Crystal record: RhNiSi3Ge (Pm)

RhNiSi3Ge was modelled from RhNiSi4 (R-3m; itself a constructed crystal) by replacing 25% of the Si by Ge in an ordered pattern.

Method
The geometry is from r2SCAN (VASP, 500 eV cutoff) under symmetry constraints. Values from PBEsol (GPAW) and the machine-learned potential MACE-MPA-0 follow a separate relaxation.

Computing times, on virtual CPUs of a shared Intel Xeon server
Method | k-points | One run
r2SCAN (VASP) | 12×7×7 | not given
r2SCAN (GPAW) | 12×7×7 | 13 min on 8 CPUs
PBEsol (GPAW) | 12×7×7 | 6.8 min on 8 CPUs
MACE-MPA-0 | n/a | under 1 s on 1 CPU
One run is the wall time to compute the 12-atom cell from scratch, at fixed geometry with those k-points, plus any analysis of its bands, orbitals and charges, which differs between methods.

The properties listed below are for a state with no moment on Ni. The density of states is a broadened average over interpolated bands, and can be 20% or more from the value at the Fermi level itself.

Structure
The crystal is monoclinic (Pm). Its primitive cell in fractional coordinates:
a, b, c = 3.943, 6.795, 6.874 Å; α, β, γ = 108.96°, 90°, 90°
Ge 0 0.88 0.6342
Ge 0 0.3749 0.1245
Si 0.5 0.3777 0.6415
Si 0 0.1209 0.3596
Si 0.5 0.6215 0.3695
Si 0.5 0.1256 0.8739
Si 0 0.6283 0.8851
Si 0.5 0.8722 0.1132
Ni 0 0.9962 0.0004
Ni 0.5 0.5051 0.0003
Rh 0.5 0.0025 0.483
Rh 0 0.4951 0.5147

Stability
At 0 K, MACE-MPA-0 finds no imaginary vibration in a supercell of 24 atoms. Its r2SCAN energy of mixing from RhNiSi4 and RhNiGe4 in the R-3m structure is +21 meV/atom.

Properties
Property | Method and value
Formation energy (eV/atom) | r2SCAN gives −0.351, PBEsol gives −0.431, MACE-MPA-0 gives −0.364
Volume per atom (Å³) | r2SCAN gives 14.51, PBEsol gives 14.55, MACE-MPA-0 gives 15.07
Bulk modulus (GPa) | MACE-MPA-0 gives 146
Density of states within 0.4 eV of E_F (states/eV per atom) | r2SCAN gives 0.22, PBEsol gives 0.26

It has no band gap in r2SCAN.